Relaxed structures from a DFT study of Mo(NMe2)4 adsorbed on Mo(110), with half a layer of O in threefold hollows (2×1)

They can include metastable forms and reference structures, such as a clean host or a free molecule. Learned potentials proposed many of the starting structures, and made any amorphous part.

A slab (C8H24Mo65N4O8), relaxed in r2SCAN+rVV10 with the first 32 atoms held:
109
Lattice="10.8912 0 0 -3.6304 10.2683 0 0 0 32" pbc="T T F"
Mo 0.908 1.284 5
Mo 3.63 1.284 5
Mo 6.353 1.284 5
Mo 9.076 1.284 5
Mo 0 3.851 5
Mo 2.723 3.851 5
Mo 5.446 3.851 5
Mo 8.168 3.851 5
Mo -0.908 6.418 5
Mo 1.815 6.418 5
Mo 4.538 6.418 5
Mo 7.261 6.418 5
Mo -1.815 8.985 5
Mo 0.908 8.985 5
Mo 3.63 8.985 5
Mo 6.353 8.985 5
Mo 0 0 7.223
Mo 2.723 0 7.223
Mo 5.446 0 7.223
Mo 8.168 0 7.223
Mo -0.908 2.567 7.223
Mo 1.815 2.567 7.223
Mo 4.538 2.567 7.223
Mo 7.261 2.567 7.223
Mo -1.815 5.134 7.223
Mo 0.908 5.134 7.223
Mo 3.63 5.134 7.223
Mo 6.353 5.134 7.223
Mo -2.723 7.701 7.223
Mo 0 7.701 7.223
Mo 2.723 7.701 7.223
Mo 5.446 7.701 7.223
Mo 3.613 1.29 9.421
Mo 9.052 1.3 9.423
Mo 2.713 3.877 9.446
Mo 8.143 3.872 9.437
Mo 1.827 6.417 9.443
Mo 7.264 6.425 9.439
Mo 0.892 9.003 9.419
Mo 6.335 9.015 9.406
Mo 0.904 1.295 9.476
Mo 6.343 1.292 9.482
Mo -0.021 3.876 9.486
Mo 5.423 3.871 9.492
Mo -0.908 6.424 9.489
Mo 4.547 6.424 9.497
Mo -1.821 8.995 9.468
Mo 3.622 8.995 9.474
Mo 5.332 0.061 11.628
Mo 10.779 0.07 11.63
Mo 4.401 2.63 11.596
Mo 9.822 2.652 11.609
Mo 5.462 7.697 11.649
Mo 2.616 7.763 11.6
Mo 8.065 7.832 11.583
Mo 1.794 2.516 11.665
Mo 7.239 2.527 11.686
Mo 0.907 5.081 11.677
Mo 6.375 5.129 11.68
Mo 0.027 7.648 11.674
Mo -0.884 10.237 11.676
Mo 4.549 10.243 11.682
Mo 8.906 5.153 11.772
Mo 3.463 5.106 11.861
O 1.294 0.888 12.812
O 6.747 0.891 12.819
O 0.362 3.446 12.81
O -0.441 6.047 12.845
O -1.364 8.621 12.794
O 4.046 8.614 12.799
O 5.831 3.472 12.931
O 5.094 6.143 12.93
N 7.753 5.259 13.986
N 3.483 4.568 14.13
H 7.467 7.363 14.086
H 3.583 2.443 14.183
H 1.936 3.116 14.263
H -1.741 6.831 14.305
H 8.382 3.26 14.356
H 2.924 6.596 14.451
C 8.112 6.588 14.522
C 2.973 3.263 14.575
H -1.248 4.48 14.583
Mo 5.588 4.851 14.582
H 1.593 5.434 14.556
H 6.651 2.008 14.68
C 8.576 4.271 14.719
H 4.659 7.731 14.687
C 2.652 5.596 14.789
H 7.981 6.622 15.607
H 5.377 1.337 15.695
C 6.18 2.086 15.651
H 2.985 3.198 15.669
C 5.081 7.617 15.68
H 8.357 4.306 15.796
H 5.905 8.335 15.79
N 5.65 3.421 15.889
H 2.772 5.553 15.882
N 5.558 6.26 15.917
H 6.907 1.83 16.433
H 4.318 7.882 16.424
C 4.971 3.425 17.182
C 6.189 6.217 17.234
H 4.281 2.578 17.255
H 4.412 4.345 17.335
H 6.896 7.046 17.349
H 6.722 5.282 17.39
H 5.701 3.312 17.994
H 5.433 6.335 18.02

A slab (C8H24Mo65N4O8), relaxed in r2SCAN+rVV10 with the first 32 atoms held:
109
Lattice="10.8912 0 0 -3.6304 10.2683 0 0 0 32" pbc="T T F"
Mo 0.908 1.284 5
Mo 3.63 1.284 5
Mo 6.353 1.284 5
Mo 9.076 1.284 5
Mo 0 3.851 5
Mo 2.723 3.851 5
Mo 5.446 3.851 5
Mo 8.168 3.851 5
Mo -0.908 6.418 5
Mo 1.815 6.418 5
Mo 4.538 6.418 5
Mo 7.261 6.418 5
Mo -1.815 8.985 5
Mo 0.908 8.985 5
Mo 3.63 8.985 5
Mo 6.353 8.985 5
Mo 0 0 7.223
Mo 2.723 0 7.223
Mo 5.446 0 7.223
Mo 8.168 0 7.223
Mo -0.908 2.567 7.223
Mo 1.815 2.567 7.223
Mo 4.538 2.567 7.223
Mo 7.261 2.567 7.223
Mo -1.815 5.134 7.223
Mo 0.908 5.134 7.223
Mo 3.63 5.134 7.223
Mo 6.353 5.134 7.223
Mo -2.723 7.701 7.223
Mo 0 7.701 7.223
Mo 2.723 7.701 7.223
Mo 5.446 7.701 7.223
Mo 3.61 1.285 9.415
Mo 9.051 1.302 9.425
Mo 2.717 3.873 9.442
Mo 8.135 3.872 9.436
Mo 1.829 6.418 9.441
Mo 7.244 6.426 9.441
Mo 0.894 9.002 9.421
Mo 6.336 9.015 9.41
Mo 0.905 1.295 9.477
Mo 6.346 1.293 9.487
Mo -0.014 3.868 9.479
Mo 5.423 3.873 9.496
Mo -0.908 6.425 9.479
Mo 4.552 6.419 9.505
Mo -1.823 8.991 9.47
Mo 3.623 8.995 9.478
Mo 5.336 0.067 11.634
Mo 10.778 0.074 11.632
Mo 4.408 2.631 11.596
Mo 9.842 2.63 11.604
Mo 8.958 5.195 11.648
Mo 2.622 7.771 11.6
Mo 8.071 7.83 11.594
Mo 1.808 2.511 11.665
Mo 7.235 2.539 11.693
Mo 0.926 5.08 11.666
Mo 0.03 7.657 11.673
Mo 5.462 7.69 11.668
Mo -0.879 10.235 11.684
Mo 4.547 10.244 11.689
Mo 3.481 5.098 11.84
Mo 6.444 5.156 11.777
O 1.305 0.89 12.816
O 6.756 0.904 12.828
O 0.373 3.447 12.796
O -0.457 6.035 12.815
O -1.371 8.612 12.805
O 4.049 8.619 12.807
O 5.768 3.451 12.938
O 5.085 6.162 12.974
N 7.505 5.223 14.003
N 3.343 4.637 14.118
H 7.38 7.337 14.126
H 3.332 2.514 14.227
H -1.45 4.334 14.222
H 8.082 3.185 14.265
H 1.469 5.616 14.342
H -1.883 6.681 14.374
H 2.88 6.699 14.378
H 1.755 3.272 14.485
C 8.407 4.188 14.552
Mo 5.435 4.839 14.631
C 7.946 6.511 14.567
H 5.288 1.849 14.663
C 2.827 3.375 14.673
C 2.507 5.719 14.68
H 5.467 7.853 14.73
C 5.708 2.024 15.649
H 8.415 4.248 15.646
H 6.683 1.522 15.684
H 7.785 6.533 15.652
H 2.988 3.341 15.76
H 2.499 5.669 15.775
C 5.187 7.628 15.754
N 5.85 3.447 15.922
H 4.216 8.103 15.944
N 5.102 6.19 15.98
H 5.063 1.555 16.405
H 5.916 8.082 16.438
H 7.448 3.02 17.23
C 6.527 3.614 17.204
C 4.533 5.958 17.305
H 6.78 4.657 17.383
H 3.61 6.535 17.433
H 4.31 4.905 17.458
H 5.894 3.256 18.026
H 5.229 6.293 18.085

A slab (C8H24Mo65N4O8), relaxed in r2SCAN+rVV10 with the first 32 atoms held:
109
Lattice="10.8912 0 0 -3.6304 10.2683 0 0 0 32" pbc="T T F"
Mo 0.908 1.284 5
Mo 3.63 1.284 5
Mo 6.353 1.284 5
Mo 9.076 1.284 5
Mo 0 3.851 5
Mo 2.723 3.851 5
Mo 5.446 3.851 5
Mo 8.168 3.851 5
Mo -0.908 6.418 5
Mo 1.815 6.418 5
Mo 4.538 6.418 5
Mo 7.261 6.418 5
Mo -1.815 8.985 5
Mo 0.908 8.985 5
Mo 3.63 8.985 5
Mo 6.353 8.985 5
Mo 0 0 7.223
Mo 2.723 0 7.223
Mo 5.446 0 7.223
Mo 8.168 0 7.223
Mo -0.908 2.567 7.223
Mo 1.815 2.567 7.223
Mo 4.538 2.567 7.223
Mo 7.261 2.567 7.223
Mo -1.815 5.134 7.223
Mo 0.908 5.134 7.223
Mo 3.63 5.134 7.223
Mo 6.353 5.134 7.223
Mo -2.723 7.701 7.223
Mo 0 7.701 7.223
Mo 2.723 7.701 7.223
Mo 5.446 7.701 7.223
Mo 3.609 1.285 9.415
Mo 9.051 1.301 9.425
Mo 2.717 3.874 9.442
Mo 8.136 3.871 9.436
Mo 1.829 6.418 9.442
Mo 7.246 6.425 9.441
Mo 0.893 9.002 9.422
Mo 6.336 9.015 9.409
Mo 0.905 1.294 9.477
Mo 6.345 1.292 9.487
Mo -0.015 3.869 9.48
Mo 5.423 3.872 9.495
Mo -0.908 6.425 9.48
Mo 4.552 6.419 9.505
Mo -1.823 8.991 9.47
Mo 3.623 8.995 9.478
Mo 5.335 0.067 11.634
Mo 10.778 0.073 11.632
Mo 4.404 2.63 11.594
Mo 9.84 2.629 11.603
Mo 2.623 7.77 11.6
Mo 8.072 7.83 11.593
Mo 1.807 2.511 11.667
Mo 7.233 2.537 11.691
Mo 0.924 5.08 11.666
Mo 8.953 5.19 11.657
Mo 0.029 7.656 11.674
Mo 5.462 7.691 11.667
Mo -0.88 10.234 11.685
Mo 4.547 10.243 11.689
Mo 3.48 5.102 11.843
Mo 6.44 5.154 11.769
O 1.303 0.889 12.817
O 6.756 0.904 12.828
O 0.372 3.446 12.795
O -0.455 6.034 12.817
O -1.372 8.61 12.806
O 4.049 8.618 12.808
O 5.765 3.451 12.934
O 5.094 6.163 12.974
N 7.525 5.208 14
N 3.343 4.664 14.122
H 7.417 7.322 14.139
H 3.28 2.543 14.238
H -1.441 4.298 14.232
H 8.079 3.163 14.262
H 1.49 5.684 14.344
H -1.854 6.651 14.392
H 2.923 6.738 14.371
H 1.725 3.34 14.504
H 5.227 1.85 14.636
C 8.412 4.162 14.554
Mo 5.443 4.833 14.623
C 7.973 6.488 14.577
C 2.8 3.417 14.685
C 2.531 5.767 14.679
H 5.496 7.843 14.727
C 5.652 2.007 15.621
H 8.412 4.219 15.648
H 6.615 1.481 15.65
H 7.805 6.503 15.661
H 2.967 3.384 15.77
H 2.525 5.723 15.774
C 5.23 7.62 15.755
N 5.831 3.425 15.905
N 5.133 6.183 15.981
H 4.266 8.103 15.96
H 4.997 1.55 16.375
H 5.974 8.065 16.428
H 7.421 2.951 17.205
C 6.512 3.565 17.186
C 4.574 5.954 17.31
H 6.788 4.601 17.375
H 3.662 6.546 17.45
H 4.335 4.904 17.462
H 5.873 3.212 18.006
H 5.282 6.276 18.085

A slab (C8H24Mo65N4O8, net moment 1.4 μB), relaxed in r2SCAN+rVV10 with the first 32 atoms held:
109
Lattice="10.8912 0 0 -3.6304 10.2683 0 0 0 32" pbc="T T F"
Mo 0.908 1.284 5
Mo 3.63 1.284 5
Mo 6.353 1.284 5
Mo 9.076 1.284 5
Mo 0 3.851 5
Mo 2.723 3.851 5
Mo 5.446 3.851 5
Mo 8.168 3.851 5
Mo -0.908 6.418 5
Mo 1.815 6.418 5
Mo 4.538 6.418 5
Mo 7.261 6.418 5
Mo -1.815 8.985 5
Mo 0.908 8.985 5
Mo 3.63 8.985 5
Mo 6.353 8.985 5
Mo 0 0 7.223
Mo 2.723 0 7.223
Mo 5.446 0 7.223
Mo 8.168 0 7.223
Mo -0.908 2.567 7.223
Mo 1.815 2.567 7.223
Mo 4.538 2.567 7.223
Mo 7.261 2.567 7.223
Mo -1.815 5.134 7.223
Mo 0.908 5.134 7.223
Mo 3.63 5.134 7.223
Mo 6.353 5.134 7.223
Mo -2.723 7.701 7.223
Mo 0 7.701 7.223
Mo 2.723 7.701 7.223
Mo 5.446 7.701 7.223
Mo 3.61 1.289 9.418
Mo 9.051 1.3 9.422
Mo 2.716 3.873 9.444
Mo 8.135 3.871 9.433
Mo 1.83 6.416 9.445
Mo 7.244 6.427 9.439
Mo 0.892 9.002 9.421
Mo 6.336 9.012 9.412
Mo 0.905 1.294 9.476
Mo 6.344 1.292 9.486
Mo -0.014 3.866 9.478
Mo 5.424 3.874 9.499
Mo -0.909 6.425 9.478
Mo 4.553 6.418 9.51
Mo -1.823 8.992 9.471
Mo 3.622 8.994 9.476
Mo 5.334 0.069 11.631
Mo 10.777 0.076 11.629
Mo 4.402 2.637 11.601
Mo 9.837 2.629 11.605
Mo 8.967 5.199 11.633
Mo 2.615 7.775 11.598
Mo 8.069 7.83 11.596
Mo 1.801 2.516 11.668
Mo 7.24 2.541 11.69
Mo 0.922 5.082 11.669
Mo 0.028 7.66 11.675
Mo 5.459 7.683 11.669
Mo -0.881 10.241 11.684
Mo 4.548 10.242 11.685
Mo 6.451 5.161 11.775
Mo 3.47 5.096 11.865
O 1.301 0.893 12.817
O 6.761 0.902 12.823
O 0.349 3.452 12.792
O -0.465 6.033 12.816
O -1.37 8.621 12.804
O 4.051 8.615 12.805
O 5.788 3.453 12.95
O 5.062 6.129 12.98
N 7.441 5.268 14.052
H 7.245 7.377 14.134
N 3.27 4.706 14.16
H -1.97 6.779 14.233
H 3.258 2.582 14.302
H 8.062 3.249 14.324
H 1.656 3.339 14.379
H -1.519 4.438 14.415
H 2.806 6.768 14.388
H 1.42 5.676 14.52
C 7.89 6.583 14.53
Mo 5.393 4.791 14.614
H 6.35 1.928 14.665
C 2.702 3.447 14.674
C 8.321 4.253 14.665
C 2.483 5.797 14.762
H 4.569 7.724 14.768
H 5.021 1.302 15.64
C 5.87 2 15.633
H 7.847 6.635 15.622
H 2.733 3.437 15.768
H 8.23 4.282 15.76
C 4.943 7.579 15.776
N 5.414 3.353 15.923
H 2.589 5.793 15.857
H 5.78 8.275 15.928
N 5.373 6.212 16.01
H 6.571 1.672 16.411
H 4.154 7.864 16.488
C 4.773 3.368 17.23
H 4.039 2.557 17.294
C 6.04 6.133 17.296
H 4.268 4.312 17.414
H 6.553 5.183 17.427
H 6.778 6.939 17.402
H 5.513 3.194 18.022
H 5.322 6.26 18.12

A slab (C8H24Mo65N4O8, net moment 0.5 μB), relaxed in rev-vdW-DF2 with the first 32 atoms held:
109
Lattice="10.9054 0 0 -3.6351 10.2817 0 0 0 32.0416" pbc="T T F"
Mo 0.909 1.286 5.007
Mo 3.635 1.286 5.007
Mo 6.361 1.286 5.007
Mo 9.088 1.286 5.007
Mo 0 3.856 5.007
Mo 2.727 3.856 5.007
Mo 5.453 3.856 5.007
Mo 8.179 3.856 5.007
Mo -0.909 6.426 5.007
Mo 1.817 6.426 5.007
Mo 4.544 6.426 5.007
Mo 7.27 6.426 5.007
Mo -1.817 8.997 5.007
Mo 0.909 8.997 5.007
Mo 3.635 8.997 5.007
Mo 6.361 8.997 5.007
Mo 0 0 7.232
Mo 2.727 0 7.232
Mo 5.453 0 7.232
Mo 8.179 0 7.232
Mo -0.909 2.57 7.232
Mo 1.817 2.57 7.232
Mo 4.544 2.57 7.232
Mo 7.27 2.57 7.232
Mo -1.817 5.141 7.232
Mo 0.909 5.141 7.232
Mo 3.635 5.141 7.232
Mo 6.361 5.141 7.232
Mo -2.727 7.711 7.232
Mo 0 7.711 7.232
Mo 2.727 7.711 7.232
Mo 5.453 7.711 7.232
Mo 3.615 1.291 9.429
Mo 9.059 1.302 9.432
Mo 8.142 3.876 9.444
Mo 7.252 6.439 9.447
Mo 0.892 9.012 9.432
Mo 6.342 9.025 9.422
Mo 0.905 1.297 9.486
Mo 6.351 1.294 9.498
Mo -0.015 3.87 9.488
Mo 2.721 3.88 9.456
Mo 5.434 3.881 9.513
Mo -0.911 6.434 9.487
Mo 1.833 6.424 9.456
Mo 4.557 6.423 9.526
Mo -1.825 9.005 9.481
Mo 3.627 9.005 9.488
Mo 5.336 0.072 11.644
Mo 10.787 0.084 11.644
Mo 9.844 2.636 11.619
Mo 4.408 2.651 11.62
Mo 8.97 5.215 11.643
Mo 2.619 7.789 11.617
Mo 8.078 7.845 11.608
Mo 1.794 2.523 11.676
Mo 7.241 2.549 11.709
Mo 0.917 5.09 11.679
Mo 0.023 7.674 11.684
Mo 5.461 7.697 11.682
Mo -0.891 10.257 11.693
Mo 4.544 10.264 11.694
Mo 6.437 5.164 11.786
Mo 3.469 5.099 11.899
O 1.308 0.894 12.841
O 6.768 0.903 12.848
O 0.348 3.456 12.814
O -0.465 6.04 12.834
O -1.368 8.631 12.828
O 4.062 8.633 12.831
O 5.802 3.466 12.983
O 5.072 6.151 13.001
N 7.469 5.263 14.126
N 3.282 4.691 14.189
H 7.285 7.384 14.162
H 3.293 2.554 14.295
H -1.938 6.774 14.266
H 8.118 3.238 14.35
H 1.671 3.299 14.384
H 2.773 6.753 14.428
H -1.488 4.452 14.483
H 1.403 5.624 14.56
C 7.929 6.588 14.574
H 6.384 1.934 14.694
C 2.723 3.414 14.682
C 8.36 4.244 14.723
Mo 5.418 4.821 14.655
C 2.472 5.766 14.802
H 4.531 7.741 14.794
H 5.061 1.294 15.694
C 5.906 2.009 15.672
H 7.898 6.663 15.674
H 2.75 3.385 15.785
H 8.262 4.241 15.828
C 4.91 7.592 15.809
H 2.578 5.758 15.905
N 5.436 3.365 15.953
N 5.394 6.227 16.018
H 5.729 8.316 15.979
H 6.623 1.695 16.454
H 4.108 7.829 16.533
H 4.054 2.548 17.333
C 4.787 3.371 17.266
C 6.067 6.16 17.317
H 6.601 5.212 17.445
H 6.787 6.989 17.429
H 4.268 4.317 17.454
H 5.534 3.203 18.063
H 5.329 6.269 18.134

A slab (C8H24Mo65N4O8, net moment 0.8 μB), relaxed in vdW-DF2 with the first 32 atoms held:
109
Lattice="11.1831 0 0 -3.7277 10.5435 0 0 0 32.8576" pbc="T T F"
Mo 0.932 1.318 5.134
Mo 3.727 1.318 5.134
Mo 6.523 1.318 5.134
Mo 9.319 1.318 5.134
Mo 0 3.954 5.134
Mo 2.796 3.954 5.134
Mo 5.592 3.954 5.134
Mo 8.387 3.954 5.134
Mo -0.932 6.59 5.134
Mo 1.864 6.59 5.134
Mo 4.66 6.59 5.134
Mo 7.456 6.59 5.134
Mo -1.864 9.226 5.134
Mo 0.932 9.226 5.134
Mo 3.727 9.226 5.134
Mo 6.523 9.226 5.134
Mo 0 0 7.417
Mo 2.796 0 7.417
Mo 5.592 0 7.417
Mo 8.387 0 7.417
Mo -0.932 2.636 7.417
Mo 1.864 2.636 7.417
Mo 4.66 2.636 7.417
Mo 7.456 2.636 7.417
Mo -1.864 5.272 7.417
Mo 0.932 5.272 7.417
Mo 3.727 5.272 7.417
Mo 6.523 5.272 7.417
Mo -2.796 7.907 7.417
Mo 0 7.907 7.417
Mo 2.796 7.907 7.417
Mo 5.592 7.907 7.417
Mo 0.93 1.326 9.728
Mo 3.713 1.324 9.687
Mo 9.287 1.336 9.676
Mo -0.004 3.959 9.726
Mo 2.792 3.982 9.698
Mo 8.356 3.972 9.672
Mo -0.933 6.595 9.721
Mo 1.887 6.585 9.709
Mo 7.439 6.619 9.658
Mo -1.867 9.235 9.732
Mo 0.91 9.241 9.676
Mo 3.72 9.236 9.734
Mo 6.499 9.256 9.669
Mo 6.511 1.327 9.751
Mo 5.577 3.983 9.752
Mo 4.67 6.598 9.771
Mo 11.039 0.083 11.937
Mo 10.07 2.71 11.92
Mo 4.5 2.764 11.931
Mo 9.168 5.371 11.904
Mo 2.666 7.997 11.911
Mo 8.268 8.017 11.914
Mo 5.463 0.058 11.959
Mo 1.855 2.564 11.979
Mo 7.446 2.617 12.029
Mo 0.957 5.2 11.987
Mo 6.552 5.263 11.975
Mo 0.037 7.854 11.989
Mo 5.623 7.869 11.993
Mo -0.889 10.492 12.015
Mo 4.674 10.515 12.005
Mo 3.534 5.186 12.317
O 1.333 0.896 13.135
O 0.347 3.515 13.112
O -0.496 6.164 13.117
O -1.439 8.812 13.136
O 4.172 8.835 13.132
O 6.918 0.929 13.155
O 6.018 3.626 13.328
O 5.305 6.266 13.362
N 3.352 4.859 14.606
H 3.325 2.722 14.785
H 1.718 3.473 14.824
H 2.821 6.932 14.816
H -1.859 6.624 14.94
H 1.469 5.811 15.015
H 6.415 2.019 15.118
H 8.264 3.2 15.083
C 2.758 3.589 15.13
H 9.633 4.322 15.079
Mo 5.7 5.016 15.115
H 4.599 7.942 15.145
N 7.718 5.253 15.225
C 2.537 5.96 15.214
H 7.745 7.382 15.188
C 8.64 4.133 15.5
C 8.382 6.55 15.486
H 5.031 1.439 16.049
C 5.914 2.092 16.076
H 2.77 3.595 16.225
C 4.96 7.852 16.162
H 2.677 5.981 16.305
H 5.759 8.592 16.307
N 5.518 3.483 16.388
N 5.48 6.497 16.443
H 8.752 4.002 16.588
H 8.612 6.646 16.557
H 6.582 1.711 16.86
H 4.147 8.104 16.856
C 4.84 3.509 17.703
H 4.085 2.718 17.766
C 6.077 6.476 17.797
H 4.355 4.465 17.881
H 6.745 7.332 17.937
H 6.64 5.56 17.963
H 5.573 3.326 18.501
H 5.289 6.549 18.558
